Relaxed point defects in CdAlSbSe (R3m)

Each is one defect in a periodic cell, named by the atoms that it adds and removes. Nearby atoms may have rearranged, and its site needn't be the most stable one. Unless it was free, the lattice is the bulk crystal's, which may come from another functional.

Be in place of one Al atom (Al23BeCd24Sb24Se24, charge -1), relaxed in r2SCAN:
96
Lattice="13.049 7.5338 0 13.049 -7.5338 0 -4.3497 5.0226 -14.1641" pbc="T T T"
Se 4.354 0.008 -13.159
Se 8.684 0.012 -13.164
Se 13.044 -0.001 -13.154
Se -2.175 3.773 -13.156
Se 2.182 3.764 -13.164
Se 6.522 3.767 -13.164
Se 10.878 3.772 -13.159
Se 15.226 3.767 -13.161
Se 19.574 3.769 -13.159
Se 4.349 7.516 -13.169
Se 8.704 7.543 -13.154
Se 13.067 7.547 -13.171
Al 4.357 -0.003 -10.741
Al 8.693 -0.001 -10.738
Al 13.039 -0.004 -10.728
Al -2.181 3.773 -10.731
Al 2.173 3.767 -10.746
Al 6.524 3.767 -10.747
Al 10.873 3.768 -10.734
Al 15.223 3.768 -10.736
Al 19.576 3.771 -10.734
Al 4.348 7.531 -10.744
Al 8.698 7.547 -10.727
Al 13.051 7.539 -10.746
Sb 0.002 2.513 -9.861
Sb 4.351 2.51 -9.864
Sb 8.7 2.512 -9.858
Sb 13.051 2.509 -9.856
Sb 17.401 2.508 -9.865
Sb 2.175 6.277 -9.86
Sb 6.527 6.277 -9.862
Sb 10.878 6.282 -9.862
Sb 15.226 6.281 -9.863
Sb 6.529 -1.259 -9.842
Sb 10.866 -1.255 -9.842
Sb 8.7 10.054 -9.838
Cd 6.586 -1.292 -7.053
Cd 15.211 -1.263 -7.08
Cd -0.005 2.519 -7.08
Cd 4.362 2.501 -7.084
Cd 8.7 2.503 -7.077
Cd 13.037 2.505 -7.075
Cd 17.404 2.514 -7.083
Cd 6.525 6.287 -7.082
Cd 10.876 6.297 -7.08
Cd 15.233 6.277 -7.083
Cd 10.806 -1.291 -7.05
Cd 21.747 2.585 -7.048
Se 13.038 -2.505 -6.071
Se 6.526 1.248 -6.072
Se 10.873 1.249 -6.069
Se 2.174 1.258 -6.072
Se 15.224 1.256 -6.073
Se 19.578 1.258 -6.074
Se 4.348 5.021 -6.074
Se 8.702 5.024 -6.073
Se 13.048 5.025 -6.072
Se 17.403 5.025 -6.076
Se 10.869 8.798 -6.071
Se 8.696 -2.51 -5.95
Be 8.689 -2.511 -3.711
Al 12.985 -2.535 -3.632
Al 17.394 -2.512 -3.644
Al 6.578 1.216 -3.634
Al 10.822 1.216 -3.632
Al 2.18 1.25 -3.639
Al 15.217 1.253 -3.641
Al 19.58 1.318 -3.638
Al 23.912 1.325 -3.633
Al 8.697 5.028 -3.641
Al 13.046 5.023 -3.641
Al 17.458 4.997 -3.638
Sb 10.726 -3.679 -2.853
Sb 8.704 -0.17 -2.855
Sb 19.721 3.847 -2.859
Sb 15.205 -3.763 -2.785
Sb 4.365 -0.008 -2.791
Sb 13.041 -0.006 -2.785
Sb 17.414 0.011 -2.788
Sb 21.75 0.01 -2.791
Sb 6.526 3.748 -2.787
Sb 10.87 3.746 -2.784
Sb 15.243 3.773 -2.789
Sb 13.034 7.546 -2.787
Cd 6.542 -3.76 -0.099
Cd 10.866 -3.757 -0.095
Cd 8.702 -0.013 -0.096
Cd 13.05 -7.523 -0.013
Cd 15.218 -3.768 -0.012
Cd 4.363 -0.006 -0.018
Cd 13.042 0.002 -0.012
Cd 17.402 0.01 -0.016
Cd 21.751 0.017 -0.018
Cd 6.528 3.763 -0.014
Cd 10.87 3.766 -0.011
Cd 15.232 3.771 -0.016

Cl in place of one Se atom (Al12Cd12ClSb12Se11, charge -1), loosely relaxed in r2SCAN:
48
Lattice="-8.6993 2.5113 -7.0821 -2.1748 -8.7895 -7.0821 -10.8742 1.2556 7.0821" pbc="T T T"
Al -10.915 -3.743 -10.744
Sb -13.049 -5.01 -9.901
Sb -8.716 -5.019 -9.919
Cd -12.871 -5.895 -7.205
Cd -8.297 -4.786 -7.228
Cd -11.018 -1.346 -7.061
Cd -17.391 -5 -7.012
Cd -15.112 -1.184 -7.016
Se -10.954 1.223 -6.166
Se -6.456 -6.305 -6.073
Se -13.07 -2.727 -6.102
Se -17.343 -2.472 -6.08
Se -8.696 -2.419 -6.084
Se -15.325 -6.31 -6.019
Cl -10.229 -5.784 -5.568
Al -10.854 1.28 -3.751
Al -17.396 -2.5 -3.668
Al -13.057 -2.499 -3.708
Al -4.365 -2.506 -3.652
Al -6.536 1.232 -3.675
Al -15.238 1.269 -3.72
Al -15.233 -6.271 -3.624
Al -6.52 -6.259 -3.634
Al -8.699 -2.505 -3.645
Al -10.738 -6.159 -3.441
Sb -15.223 -3.748 -2.773
Sb -2.184 -3.749 -2.76
Sb -17.397 0.011 -2.782
Sb -13.042 0.027 -2.834
Sb -8.696 0.004 -2.835
Sb -4.354 0.005 -2.766
Sb -8.64 -7.568 -2.693
Sb -6.527 -3.752 -2.743
Sb -10.892 -3.652 -2.652
Cd -0.079 -0.027 -0.066
Cd -9.325 0.53 -0.114
Cd -15.173 -3.757 -0.001
Cd -4.506 -0.054 0.014
Cd -13.086 0.004 -0.023
Cd -17.394 0.076 -0.012
Cd -10.866 -3.765 0.107
Se -13.053 -5.066 1.001
Se -15.257 -1.25 1.004
Se -6.734 -1.147 0.967
Se -17.443 2.566 0.988
Se -10.985 -1.311 1.069
Al -10.888 -1.24 3.461
Sb -10.811 1.311 4.239

Cl in place of one Se atom (Al12Cd12ClSb12Se11, charge +1), relaxed in HSE06:
48
Lattice="-8.6993 2.5113 -7.0821 -2.1748 -8.7895 -7.0821 -10.8742 1.2556 7.0821" pbc="T T T"
Al -10.875 -3.747 -10.723
Sb -13.038 -5.03 -9.881
Sb -8.707 -5.03 -9.886
Cd -13.281 -4.886 -7.159
Cd -8.443 -4.879 -7.167
Cd -17.42 -5.016 -7.084
Cd -15.219 -1.253 -7.068
Cd -10.866 -1.235 -7.09
Se -15.246 -6.292 -6.067
Se -6.507 -6.296 -6.056
Se -17.395 -2.513 -6.076
Se -13.036 -2.494 -6.053
Se -8.706 -2.492 -6.057
Se -10.861 1.262 -6.073
Cl -10.878 -6.281 -5.925
Al -15.227 -6.274 -3.632
Al -10.875 -6.28 -3.612
Al -6.532 -6.273 -3.626
Al -17.397 -2.515 -3.649
Al -13.065 -2.518 -3.622
Al -8.696 -2.525 -3.626
Al -4.352 -2.515 -3.644
Al -15.237 1.242 -3.621
Al -10.893 1.242 -3.647
Al -6.506 1.241 -3.643
Sb -8.7 -7.541 -2.782
Sb -15.232 -3.77 -2.764
Sb -10.878 -3.766 -2.782
Sb -6.517 -3.765 -2.76
Sb -2.174 -3.758 -2.773
Sb -17.403 -0.011 -2.763
Sb -13.053 -0.004 -2.77
Sb -8.698 0.009 -2.8
Sb -4.341 -0.007 -2.774
Cd -8.696 -0.269 -0.079
Cd -13.033 -7.525 -0.009
Cd -15.199 -3.762 0.009
Cd -10.876 -3.794 0
Cd -17.384 0.016 0.01
Cd -13.059 -0.009 -0.004
Cd -4.326 -0.006 -0.009
Se -13.048 -5.029 1.015
Se -15.229 -1.26 1.012
Se -10.894 -1.271 1.015
Se -6.501 -1.254 1.03
Se -17.404 2.513 1.013
Al -10.869 -1.264 3.45
Sb -10.872 1.254 4.292

Cl in place of one Se atom (Al12Cd12ClSb12Se11, atomic moments summing to 0.5 μB), relaxed in HSE06:
48
Lattice="-8.6993 2.5113 -7.0821 -2.1748 -8.7895 -7.0821 -10.8742 1.2556 7.0821" pbc="T T T"
Al -10.872 -3.752 -10.735
Sb -13.031 -5.032 -9.882
Sb -8.707 -5.032 -9.884
Cd -21.736 -5.018 -7.071
Cd -17.404 -5.021 -7.061
Cd -4.342 -5.026 -7.061
Cd -13.198 -4.936 -7.13
Cd -8.536 -4.931 -7.133
Cd -15.214 -1.256 -7.052
Cd -10.867 -1.243 -7.079
Cd -6.521 -1.25 -7.063
Se -15.228 -6.296 -6.063
Se -6.52 -6.295 -6.055
Se -17.393 -2.514 -6.07
Se -13.029 -2.505 -6.052
Se -8.708 -2.505 -6.056
Se -10.867 1.257 -6.078
Cl -10.865 -6.278 -5.908
Al -10.886 1.242 -3.657
Al -6.507 1.243 -3.653
Al -15.225 -6.275 -3.635
Al -10.867 -6.281 -3.57
Al -6.522 -6.273 -3.628
Al -17.398 -2.519 -3.647
Al -13.06 -2.518 -3.627
Al -8.691 -2.521 -3.629
Al -4.35 -2.517 -3.645
Al -15.231 1.24 -3.628
Sb -8.685 -7.544 -2.77
Sb -15.227 -3.77 -2.762
Sb -10.872 -3.761 -2.77
Sb -6.515 -3.766 -2.755
Sb -2.171 -3.761 -2.774
Sb -17.398 -0.013 -2.762
Sb -13.047 -0.004 -2.769
Sb -8.692 0.01 -2.799
Sb -4.34 -0.006 -2.775
Cd -10.871 -3.781 0.021
Cd -8.694 -0.18 -0.047
Cd -13.063 -0.013 0.009
Cd -4.333 -0.004 0.002
Se -13.049 -5.026 1.009
Se -15.234 -1.264 1.014
Se -10.887 -1.258 1.019
Se -6.505 -1.25 1.03
Se -17.4 2.509 1.009
Al -10.866 -1.266 3.447
Sb -10.873 1.251 4.303

Cl in place of one Se atom (Al12Cd12ClSb12Se11, charge -1), loosely relaxed in HSE06:
48
Lattice="-8.6993 2.5113 -7.0821 -2.1748 -8.7895 -7.0821 -10.8742 1.2556 7.0821" pbc="T T T"
Al -10.909 -3.748 -10.733
Sb -13.054 -5.015 -9.903
Sb -8.701 -5.012 -9.916
Cd -12.889 -5.9 -7.214
Cd -8.299 -4.784 -7.213
Cd -11.009 -1.346 -7.055
Cd -17.401 -4.99 -7.02
Cd -15.12 -1.186 -7.013
Se -10.951 1.227 -6.176
Se -6.454 -6.299 -6.076
Se -13.078 -2.713 -6.108
Se -17.352 -2.473 -6.079
Se -8.691 -2.421 -6.084
Se -15.345 -6.31 -6.029
Cl -10.242 -5.803 -5.574
Al -10.857 1.279 -3.752
Al -17.39 -2.493 -3.664
Al -13.051 -2.485 -3.713
Al -4.369 -2.506 -3.655
Al -6.537 1.238 -3.665
Al -15.222 1.271 -3.721
Al -15.243 -6.272 -3.63
Al -6.516 -6.257 -3.632
Al -8.691 -2.498 -3.64
Al -10.73 -6.159 -3.428
Sb -15.211 -3.744 -2.776
Sb -17.387 0.023 -2.782
Sb -13.036 0.031 -2.811
Sb -8.702 0.006 -2.838
Sb -4.362 0.002 -2.754
Sb -8.631 -7.565 -2.69
Sb -6.522 -3.751 -2.735
Sb -2.196 -3.753 -2.75
Sb -10.883 -3.646 -2.663
Cd -0.072 -0.021 -0.069
Cd -9.326 0.515 -0.121
Cd -15.166 -3.764 -0.002
Cd -13.085 0 -0.015
Cd -4.505 -0.047 0.021
Cd -17.391 0.081 -0.008
Cd -10.865 -3.773 0.089
Se -13.047 -5.067 1.006
Se -15.267 -1.26 0.996
Se -6.733 -1.155 0.963
Se -17.444 2.569 0.991
Se -10.991 -1.33 1.059
Al -10.895 -1.248 3.455
Sb -10.815 1.309 4.228

In in place of one Cd atom (Al12Cd11InSb12Se12, charge +1), relaxed in r2SCAN:
48
Lattice="-8.6993 2.5113 -7.0821 -2.1748 -8.7895 -7.0821 -10.8742 1.2556 7.0821" pbc="T T T"
Al -10.883 -3.801 -10.706
Sb -13.061 -5.023 -9.846
Sb -8.698 -5.021 -9.842
Cd -17.355 -4.994 -7.085
Cd -13.042 -5.011 -7.068
Cd -8.717 -5.025 -7.063
Cd -4.389 -5.006 -7.095
Cd -10.861 -1.285 -7.105
Cd -6.531 -1.284 -7.09
Se -15.218 -6.286 -6.06
Se -6.533 -6.274 -6.068
Se -17.398 -2.507 -6.066
Se -13.045 -2.499 -6.079
Se -8.703 -2.512 -6.068
Se -10.847 1.276 -6.098
Se -10.891 -6.29 -6.05
Al -13.047 -2.505 -3.657
Al -4.364 -2.52 -3.659
Al -15.217 1.253 -3.653
Al -15.268 -6.254 -3.64
Al -10.842 -6.262 -3.629
Al -6.529 -6.275 -3.642
Al -17.405 -2.516 -3.643
Al -8.701 -2.517 -3.642
Al -10.858 1.266 -3.634
Al -6.558 1.265 -3.626
Sb -8.691 -7.544 -2.77
Sb -15.218 -3.753 -2.78
Sb -10.88 -3.758 -2.773
Sb -6.527 -3.768 -2.775
Sb -2.189 -3.782 -2.797
Sb -17.384 -0.004 -2.776
Sb -13.036 0.005 -2.796
Sb -8.706 -0.009 -2.765
Sb -4.37 -0.004 -2.798
Cd -10.847 -3.759 -0.006
Cd -6.519 -3.759 -0.002
Cd -13.036 0.004 -0.018
Cd -8.693 -0.003 0.011
Cd -4.379 0.034 -0.024
Se -13.058 -5.06 0.997
Se -15.22 -1.25 0.999
Se -10.879 -1.256 1.019
Se -6.515 -1.253 1.007
Se -17.431 2.532 0.995
Al -10.875 -1.311 3.439
Sb -10.882 1.248 4.273
In -10.872 1.256 7.072

In in place of one Cd atom (Al12Cd11InSb12Se12, charge -1), relaxed in r2SCAN:
48
Lattice="-8.6993 2.5113 -7.0821 -2.1748 -8.7895 -7.0821 -10.8742 1.2556 7.0821" pbc="T T T"
Al -10.833 -3.694 -10.812
Sb -12.991 -5.031 -9.957
Sb -8.689 -5.018 -9.923
Cd -12.984 -5.079 -7.166
Cd -17.198 -4.993 -7.127
Cd -8.641 -4.986 -7.143
Cd -10.937 -1.39 -7.094
In -8.829 2.442 -6.563
Se -15.112 -6.305 -6.06
Se -6.496 -6.262 -6.106
Se -10.798 -6.232 -6.092
Se -13.105 -2.624 -6.072
Se -17.364 -2.491 -6.105
Se -8.672 -2.49 -6.106
Se -11.378 0.964 -6.007
Al -10.882 -6.287 -3.651
Al -6.49 -6.273 -3.683
Al -17.383 -2.503 -3.683
Al -8.677 -2.486 -3.682
Al -10.957 1.206 -3.678
Al -6.439 1.252 -3.728
Al -15.129 -6.311 -3.627
Al -13.05 -2.528 -3.648
Al -4.337 -2.505 -3.613
Al -15.236 1.257 -3.649
Sb -8.678 0.052 -2.873
Sb -8.661 -7.518 -2.812
Sb -15.223 -3.78 -2.792
Sb -10.837 -3.751 -2.811
Sb -6.515 -3.763 -2.778
Sb -2.139 -3.739 -2.764
Sb -17.41 0.005 -2.792
Sb -4.304 0.015 -2.763
Sb -13.091 -0.03 -2.717
Cd -8.718 0.088 -0.083
Cd -15.191 -3.732 -0.028
Cd -6.485 -3.743 -0.001
Cd -10.747 -3.607 -0.046
Cd -17.354 0.017 -0.028
Cd -13.101 -0.029 0.05
Cd -4.496 0.015 -0.012
Se -12.934 -4.704 0.967
Se -6.65 -1.246 1.008
Se -10.843 -1.144 1.02
Se -17.072 2.457 0.969
Se -15.259 -1.273 1.059
Al -10.856 -1.162 3.454
Sb -10.816 1.286 4.469

In in place of one Cd atom (Al12Cd11InSb12Se12, charge +1), relaxed in HSE06:
48
Lattice="-8.6993 2.5113 -7.0821 -2.1748 -8.7895 -7.0821 -10.8742 1.2556 7.0821" pbc="T T T"
Al -10.884 -3.804 -10.705
Sb -13.061 -5.023 -9.842
Sb -8.698 -5.021 -9.836
Cd -17.355 -4.994 -7.086
Cd -13.043 -5.011 -7.067
Cd -8.717 -5.027 -7.061
Cd -4.389 -5.005 -7.095
Cd -10.861 -1.289 -7.108
Cd -6.531 -1.287 -7.093
Se -15.22 -6.286 -6.062
Se -10.893 -6.29 -6.052
Se -6.532 -6.276 -6.072
Se -17.396 -2.508 -6.069
Se -13.044 -2.499 -6.084
Se -8.704 -2.513 -6.072
Se -10.846 1.276 -6.103
Al -13.048 -2.505 -3.658
Al -4.366 -2.52 -3.661
Al -15.217 1.254 -3.655
Al -15.269 -6.253 -3.638
Al -10.843 -6.262 -3.627
Al -6.53 -6.276 -3.642
Al -17.406 -2.516 -3.642
Al -8.701 -2.518 -3.642
Al -10.858 1.265 -3.631
Al -6.56 1.266 -3.623
Sb -8.69 -7.544 -2.767
Sb -15.219 -3.751 -2.777
Sb -10.88 -3.756 -2.77
Sb -6.526 -3.768 -2.773
Sb -2.191 -3.784 -2.799
Sb -17.381 -0.005 -2.776
Sb -13.037 0.006 -2.795
Sb -8.705 -0.011 -2.762
Sb -4.372 -0.005 -2.798
In -13.047 -7.533 0
Cd -10.839 -3.753 -0.006
Cd -6.517 -3.758 -0.003
Cd -13.035 0.006 -0.019
Cd -8.692 -0.002 0.012
Cd -4.38 0.035 -0.026
Se -13.056 -5.062 0.991
Se -15.22 -1.25 0.992
Se -10.879 -1.253 1.019
Se -6.514 -1.253 1
Se -17.434 2.531 0.991
Al -10.875 -1.309 3.443
Sb -10.882 1.25 4.284

In in place of one Cd atom (Al12Cd11InSb12Se12, atomic moments summing to 0.6 μB), relaxed in HSE06:
48
Lattice="-8.6993 2.5113 -7.0821 -2.1748 -8.7895 -7.0821 -10.8742 1.2556 7.0821" pbc="T T T"
Al -10.876 -3.76 -10.717
Sb -13.046 -5.025 -9.861
Sb -8.7 -5.02 -9.863
Cd -17.348 -5.007 -7.093
Cd -13.039 -5.026 -7.081
Cd -8.687 -5.013 -7.086
Cd -4.359 -5.008 -7.084
Cd -10.892 -1.291 -7.08
Cd -6.52 -1.268 -7.084
In -8.728 2.493 -7.035
Se -15.213 -6.285 -6.082
Se -10.857 -6.268 -6.093
Se -6.522 -6.277 -6.077
Se -17.395 -2.509 -6.077
Se -13.069 -2.529 -6.072
Se -8.7 -2.507 -6.076
Se -10.97 1.202 -6.047
Al -15.239 -6.271 -3.657
Al -10.857 -6.269 -3.667
Al -6.523 -6.28 -3.649
Al -17.402 -2.513 -3.649
Al -13.055 -2.516 -3.647
Al -8.702 -2.51 -3.648
Al -4.357 -2.514 -3.641
Al -10.897 1.242 -3.616
Al -15.232 1.253 -3.646
Al -6.52 1.254 -3.632
Sb -8.696 -7.533 -2.787
Sb -15.225 -3.768 -2.778
Sb -10.874 -3.766 -2.787
Sb -6.527 -3.768 -2.778
Sb -2.175 -3.763 -2.773
Sb -17.401 -0.001 -2.778
Sb -13.064 -0.008 -2.765
Sb -8.699 0.004 -2.779
Sb -4.347 -0.001 -2.771
Cd -6.521 -3.762 -0.001
Cd -10.838 -3.735 -0.012
Cd -13.06 -0.006 0.006
Cd -8.701 0.013 0.001
Cd -4.393 0.006 0.005
Se -13.03 -4.962 1.011
Se -15.234 -1.259 1.017
Se -6.553 -1.261 1.011
Se -10.876 -1.245 0.998
Se -17.334 2.499 1.013
Al -10.876 -1.272 3.423
Sb -10.864 1.261 4.236

In in place of one Cd atom (Al12Cd11InSb12Se12, charge -1), relaxed in HSE06:
48
Lattice="-8.6993 2.5113 -7.0821 -2.1748 -8.7895 -7.0821 -10.8742 1.2556 7.0821" pbc="T T T"
Al -10.836 -3.697 -10.813
Sb -12.994 -5.028 -9.959
Sb -8.694 -5.019 -9.927
Cd -12.983 -5.08 -7.169
Cd -17.201 -4.994 -7.122
Cd -8.649 -4.992 -7.145
Cd -10.927 -1.385 -7.097
In -8.829 2.44 -6.529
Se -15.108 -6.306 -6.06
Se -6.5 -6.26 -6.111
Se -10.808 -6.239 -6.088
Se -13.098 -2.618 -6.082
Se -17.363 -2.491 -6.107
Se -8.672 -2.497 -6.111
Se -11.371 0.969 -6.008
Al -6.496 -6.272 -3.683
Al -17.384 -2.504 -3.681
Al -13.05 -2.525 -3.651
Al -8.678 -2.491 -3.683
Al -10.948 1.212 -3.676
Al -15.233 1.257 -3.653
Al -6.443 1.253 -3.73
Al -15.135 -6.308 -3.62
Al -10.88 -6.285 -3.638
Al -4.34 -2.508 -3.615
Sb -8.675 0.048 -2.877
Sb -8.661 -7.52 -2.806
Sb -15.221 -3.775 -2.791
Sb -6.515 -3.764 -2.777
Sb -10.84 -3.745 -2.808
Sb -2.141 -3.74 -2.768
Sb -17.403 0.005 -2.793
Sb -4.308 0.012 -2.769
Sb -13.085 -0.024 -2.722
Cd -8.717 0.087 -0.086
Cd -15.191 -3.734 -0.025
Cd -6.483 -3.743 0.001
Cd -10.75 -3.61 -0.041
Cd -17.357 0.016 -0.026
Cd -13.098 -0.027 0.046
Cd -4.487 0.021 -0.015
Se -12.939 -4.715 0.965
Se -15.255 -1.271 1.05
Se -6.642 -1.245 0.999
Se -10.842 -1.142 1.022
Se -17.081 2.457 0.967
Al -10.855 -1.164 3.461
Sb -10.819 1.288 4.476

C in place of one Al atom (Al11CCd12Sb12Se12, charge -1), loosely relaxed in r2SCAN:
48
Lattice="-8.6993 2.5113 -7.0821 -2.1748 -8.7895 -7.0821 -10.8742 1.2556 7.0821" pbc="T T T"
Al -10.898 -3.745 -10.731
Sb -8.724 -5.056 -9.9
Sb -13.118 -5 -9.879
Cd -12.933 -5.093 -7.108
Cd -8.815 -5.105 -7.126
Cd -17.382 -5.035 -7.091
Cd -4.358 -5.029 -7.068
Cd -10.855 -1.271 -7.063
Cd -6.52 -1.287 -7.07
Cd -15.189 -1.256 -7.049
Se -15.177 -6.271 -6.061
Se -6.567 -6.261 -6.068
Se -13.024 -2.552 -6.062
Se -8.693 -2.578 -6.074
Se -17.382 -2.516 -6.064
Se -10.874 1.242 -6.058
Se -10.872 -6.296 -5.968
Al -15.082 -6.284 -3.633
C -10.874 -6.3 -3.587
Al -6.649 -6.268 -3.637
Al -8.734 -2.655 -3.644
Al -12.97 -2.6 -3.624
Al -17.404 -2.533 -3.644
Al -4.303 -2.503 -3.633
Al -6.505 1.192 -3.647
Al -15.249 1.34 -3.621
Al -10.855 1.251 -3.627
Sb -8.953 -7.359 -2.775
Sb -10.831 -4.102 -2.779
Sb -15.21 -3.766 -2.768
Sb -6.476 -3.759 -2.759
Sb -2.1 -3.725 -2.769
Sb -8.702 -0.103 -2.798
Sb -17.379 -0.017 -2.768
Sb -13.044 -0.013 -2.794
Sb -4.262 0.014 -2.767
Cd -10.861 -3.757 -0.013
Cd -12.999 0.016 -0.008
Cd -4.343 0.005 0.022
Cd -8.681 0.108 -0.026
Se -13.053 -5.018 1.011
Se -15.191 -1.255 1.02
Se -10.832 -1.236 1.023
Se -6.532 -1.243 1.024
Se -17.388 2.477 1.012
Al -10.794 -1.155 3.451
Sb -10.595 1.399 4.297
Cd -10.872 1.242 7.061

C in place of one Al atom (Al11CCd12Sb12Se12, atomic moments summing to 0.5 μB), loosely relaxed in r2SCAN:
48
Lattice="-8.6993 2.5113 -7.0821 -2.1748 -8.7895 -7.0821 -10.8742 1.2556 7.0821" pbc="T T T"
Al -10.906 -3.742 -10.709
Sb -8.755 -5.058 -9.82
Sb -13.111 -5.004 -9.83
Cd -17.459 -4.994 -7.13
Cd -4.354 -5.021 -7.08
Cd -15.217 -1.257 -7.058
Cd -6.522 -1.269 -7.079
Cd -10.851 -1.233 -7.077
Cd -12.985 -5.062 -7.039
Cd -8.782 -5.073 -7.027
Se -15.25 -6.257 -6.121
Se -6.543 -6.272 -6.061
Se -13.029 -2.517 -6.082
Se -8.703 -2.536 -6.061
Se -10.819 1.283 -6.081
Se -17.403 -2.516 -6.047
Se -10.891 -6.289 -5.768
Al -15.136 -6.256 -3.693
Al -13.018 -2.574 -3.657
Al -15.26 1.308 -3.655
C -10.892 -6.292 -3.643
Al -6.629 -6.258 -3.637
Al -8.734 -2.615 -3.637
Al -17.44 -2.539 -3.619
Al -4.319 -2.499 -3.646
Al -6.516 1.21 -3.624
Al -10.848 1.268 -3.644
Sb -8.957 -7.375 -2.849
Sb -10.865 -4.074 -2.85
Sb -15.229 -3.761 -2.78
Sb -6.496 -3.751 -2.762
Sb -2.114 -3.711 -2.781
Sb -17.395 -0.013 -2.779
Sb -13.041 0.001 -2.815
Sb -4.271 0.017 -2.778
Sb -8.712 -0.067 -2.747
Cd -12.989 -7.509 -0.077
Cd -10.877 -3.837 -0.049
Cd -13.028 0.009 -0.029
Cd -4.316 0.003 0.007
Cd -8.697 0.073 0.046
Se -13.064 -5.024 1.024
Se -15.21 -1.252 1.008
Se -10.866 -1.293 0.964
Se -6.518 -1.242 1.002
Se -17.401 2.489 1.027
Al -10.806 -1.192 3.39
Sb -10.631 1.395 4.196

C in place of one Al atom (Al23CCd24Sb24Se24, charge +1), loosely relaxed in r2SCAN:
96
Lattice="13.049 7.5338 0 13.049 -7.5338 0 -4.3497 5.0226 -14.1641" pbc="T T T"
Cd 17.4 4.986 -14.162
Cd 8.725 5.051 -14.146
Se 8.636 0.025 -13.191
Se 15.218 3.732 -13.18
Se 19.575 3.739 -13.158
Se -2.203 3.783 -13.152
Se 2.15 3.764 -13.168
Se 6.546 3.77 -13.169
Se 10.898 3.779 -13.176
Se 4.339 7.446 -13.223
Se 13.115 7.569 -13.222
Se 4.364 -0.041 -13.135
Se 13.007 -0.008 -13.137
Se 8.723 7.567 -13.141
Al 8.672 0.004 -10.75
Al 15.217 3.749 -10.752
Al 4.339 7.495 -10.784
Al 13.071 7.542 -10.784
Al 4.357 -0.021 -10.696
Al 13.023 -0.015 -10.703
Al -2.188 3.771 -10.724
Al 2.169 3.757 -10.736
Al 6.523 3.763 -10.737
Al 10.878 3.773 -10.75
Al 19.568 3.753 -10.729
Al 8.704 7.548 -10.708
Sb -0.006 2.505 -9.878
Sb 4.352 2.501 -9.87
Sb 8.705 2.511 -9.878
Sb 13.043 2.504 -9.865
Sb 17.394 2.476 -9.904
Sb 2.169 6.264 -9.868
Sb 6.523 6.275 -9.878
Sb 10.898 6.287 -9.892
Sb 15.219 6.261 -9.875
Sb 6.545 -1.284 -9.812
Sb 10.83 -1.264 -9.823
Sb 8.697 10.066 -9.805
Cd 15.226 -1.258 -7.094
Cd 0.005 2.5 -7.105
Cd 4.339 2.51 -7.095
Cd 8.705 2.51 -7.106
Cd 13.053 2.507 -7.092
Cd 17.386 2.488 -7.131
Cd 6.522 6.249 -7.106
Cd 10.883 6.262 -7.116
Cd 15.2 6.279 -7.102
Cd 6.568 -1.289 -7.023
Cd 10.823 -1.286 -7.029
Cd 21.75 2.549 -7.019
Se 13.03 -2.515 -6.095
Se 6.529 1.24 -6.098
Se 10.869 1.236 -6.09
Se 19.576 1.248 -6.104
Se 2.17 1.25 -6.077
Se 15.224 1.251 -6.08
Se 4.344 5.015 -6.064
Se 8.705 5.015 -6.084
Se 13.043 5.013 -6.061
Se 17.401 5.011 -6.109
Se 10.869 8.785 -6.094
Se 8.697 -2.521 -5.66
Al 12.95 -2.469 -3.682
Al 6.527 1.144 -3.69
Al 10.865 1.136 -3.681
Al 2.137 1.269 -3.658
Al 15.257 1.271 -3.662
Al 19.666 1.308 -3.699
Al 23.835 1.307 -3.687
Al 8.699 4.976 -3.663
Al 17.489 5.064 -3.7
C 8.691 -2.524 -3.621
Al 17.394 -2.515 -3.641
Al 13.043 5.011 -3.639
Sb 10.597 -3.619 -2.881
Sb 8.694 -0.336 -2.886
Sb 19.858 3.922 -2.889
Sb 15.143 -3.75 -2.785
Sb 4.318 0.009 -2.784
Sb 13.084 0.012 -2.771
Sb 21.751 -0.045 -2.781
Sb 17.469 0.054 -2.801
Sb 6.544 3.675 -2.786
Sb 10.853 3.668 -2.784
Sb 15.309 3.786 -2.79
Sb 12.988 7.581 -2.786
Cd 6.624 -3.734 -0.057
Cd 8.695 -0.116 -0.056
Cd 15.195 -3.765 -0.002
Cd 10.789 -3.733 -0.049
Cd 4.319 0.006 0.001
Cd 17.422 0.015 -0.024
Cd 26.074 0.012 -0.006
Cd 6.506 3.722 -0.002
Cd 10.868 3.737 -0.003
Cd 15.25 3.786 -0.01

C in place of one Al atom (Al11CCd12Sb12Se12, charge +1), loosely relaxed in HSE06:
48
Lattice="-8.6993 2.5113 -7.0821 -2.1748 -8.7895 -7.0821 -10.8742 1.2556 7.0821" pbc="T T T"
Al -10.911 -3.732 -10.688
Sb -8.78 -5.072 -9.783
Sb -13.111 -5.008 -9.807
Cd -17.503 -4.976 -7.121
Cd -4.346 -5.018 -7.073
Cd -15.231 -1.265 -7.059
Cd -6.516 -1.26 -7.075
Cd -10.841 -1.209 -7.088
Cd -13.031 -5.029 -7.012
Cd -8.721 -5.036 -6.987
Se -15.276 -6.253 -6.156
Se -6.526 -6.285 -6.061
Se -13.023 -2.495 -6.098
Se -8.703 -2.511 -6.061
Se -10.787 1.301 -6.102
Se -17.414 -2.522 -6.043
Se -10.886 -6.286 -5.671
Al -15.138 -6.221 -3.732
Al -13.063 -2.566 -3.685
Al -4.318 -2.499 -3.659
Al -15.275 1.265 -3.687
Al -10.828 1.278 -3.662
C -10.894 -6.294 -3.642
Al -6.629 -6.246 -3.643
Al -17.469 -2.556 -3.605
Al -8.72 -2.622 -3.643
Al -6.508 1.201 -3.606
Sb -9.008 -7.381 -2.87
Sb -10.893 -4.116 -2.873
Sb -15.243 -3.756 -2.771
Sb -6.498 -3.754 -2.753
Sb -2.104 -3.685 -2.783
Sb -17.396 -0.028 -2.772
Sb -13.021 0.013 -2.819
Sb -4.241 0.012 -2.783
Sb -8.713 -0.067 -2.723
Cd -12.951 -7.481 -0.061
Cd -10.885 -3.885 -0.041
Cd -13.041 0.002 -0.038
Cd -4.29 0.002 -0.005
Cd -8.694 0.012 0.073
Se -10.879 -1.32 0.928
Se -13.07 -5.022 1.039
Se -15.213 -1.253 0.994
Se -6.495 -1.248 0.982
Se -17.405 2.486 1.038
Al -10.778 -1.213 3.351
Sb -10.585 1.421 4.174
